Relaxed crystal structures

Ni2GeP (Pbcm), relaxed in r2SCAN:
{"group": "Pbcm", "cell": {"a": 6.982, "b": 6.023, "c": 4.932}, "sites": [["Ni", "4c", 0.1054, 0.25, 0], ["Ni", "4c", 0.6497, 0.25, 0], ["Ge", "4d", 0.3808, 0.0937, 0.25], ["P", "4d", 0.1261, 0.5735, 0.25]]}

TiCu2P (I41/amd), relaxed in r2SCAN:
{"group": "I4_1/amd", "origin": 2, "cell": {"a": 3.499, "c": 33.213}, "sites": [["Ti", "8e", 0, 0.25, 0.097], ["Cu", "8e", 0, 0.25, 0.2797], ["Cu", "8e", 0, 0.25, 0.7773], ["P", "8e", 0, 0.25, 0.172]]}

Co2GeP (P21/c), relaxed in r2SCAN:
{"group": "P2_1/c", "cell": {"a": 6.582, "b": 5.726, "c": 5.067, "beta": 90.08}, "sites": [["Co", "4e", 0.0992, 0.2024, 0.497], ["Co", "4e", 0.3415, 0.7036, 0.0005], ["Ge", "4e", 0.3812, 0.0958, 0.1992], ["P", "4e", 0.1253, 0.5647, 0.3097]]}

Co2GeP (Pmn21), relaxed in r2SCAN:
{"group": "Pmn2_1", "cell": {"a": 3.273, "b": 5.137, "c": 5.695}, "sites": [["Co", "2a", 0, 0.7676, 0.205], ["Co", "2a", 0, 0.2355, 0.3056], ["P", "2a", 0, 0.9388, 0.5834], ["Ge", "2a", 0, 0.4452, 0.9249]]}

Ni2RhP (Cmcm), relaxed in r2SCAN:
{"group": "Cmcm", "cell": {"a": 3.468, "b": 8.011, "c": 6.631}, "sites": [["Ni", "8f", 0, 0.1467, 0.0575], ["Rh", "4c", 0, 0.4426, 0.25], ["P", "4c", 0, 0.7372, 0.25]]}

Ni2RhP (I-42m), relaxed in r2SCAN:
{"group": "I-42m", "cell": {"a": 9.117, "c": 4.498}, "sites": [["Ni", "8i", 0.0934, 0.0934, 0.2328], ["Ni", "8i", 0.2047, 0.2047, 0.699], ["Rh", "8f", 0.3507, 0, 0], ["P", "8g", 0.2758, 0, 0.5]]}

Ni2RhP (I-4), relaxed in r2SCAN:
{"group": "I-4", "cell": {"a": 9.102, "c": 4.536}, "sites": [["Ni", "8g", 0.0751, 0.1084, 0.246], ["Ni", "8g", 0.3678, 0.0317, 0.9509], ["Rh", "8g", 0.1612, 0.2223, 0.752], ["P", "8g", 0.2911, 0.0489, 0.4821]]}
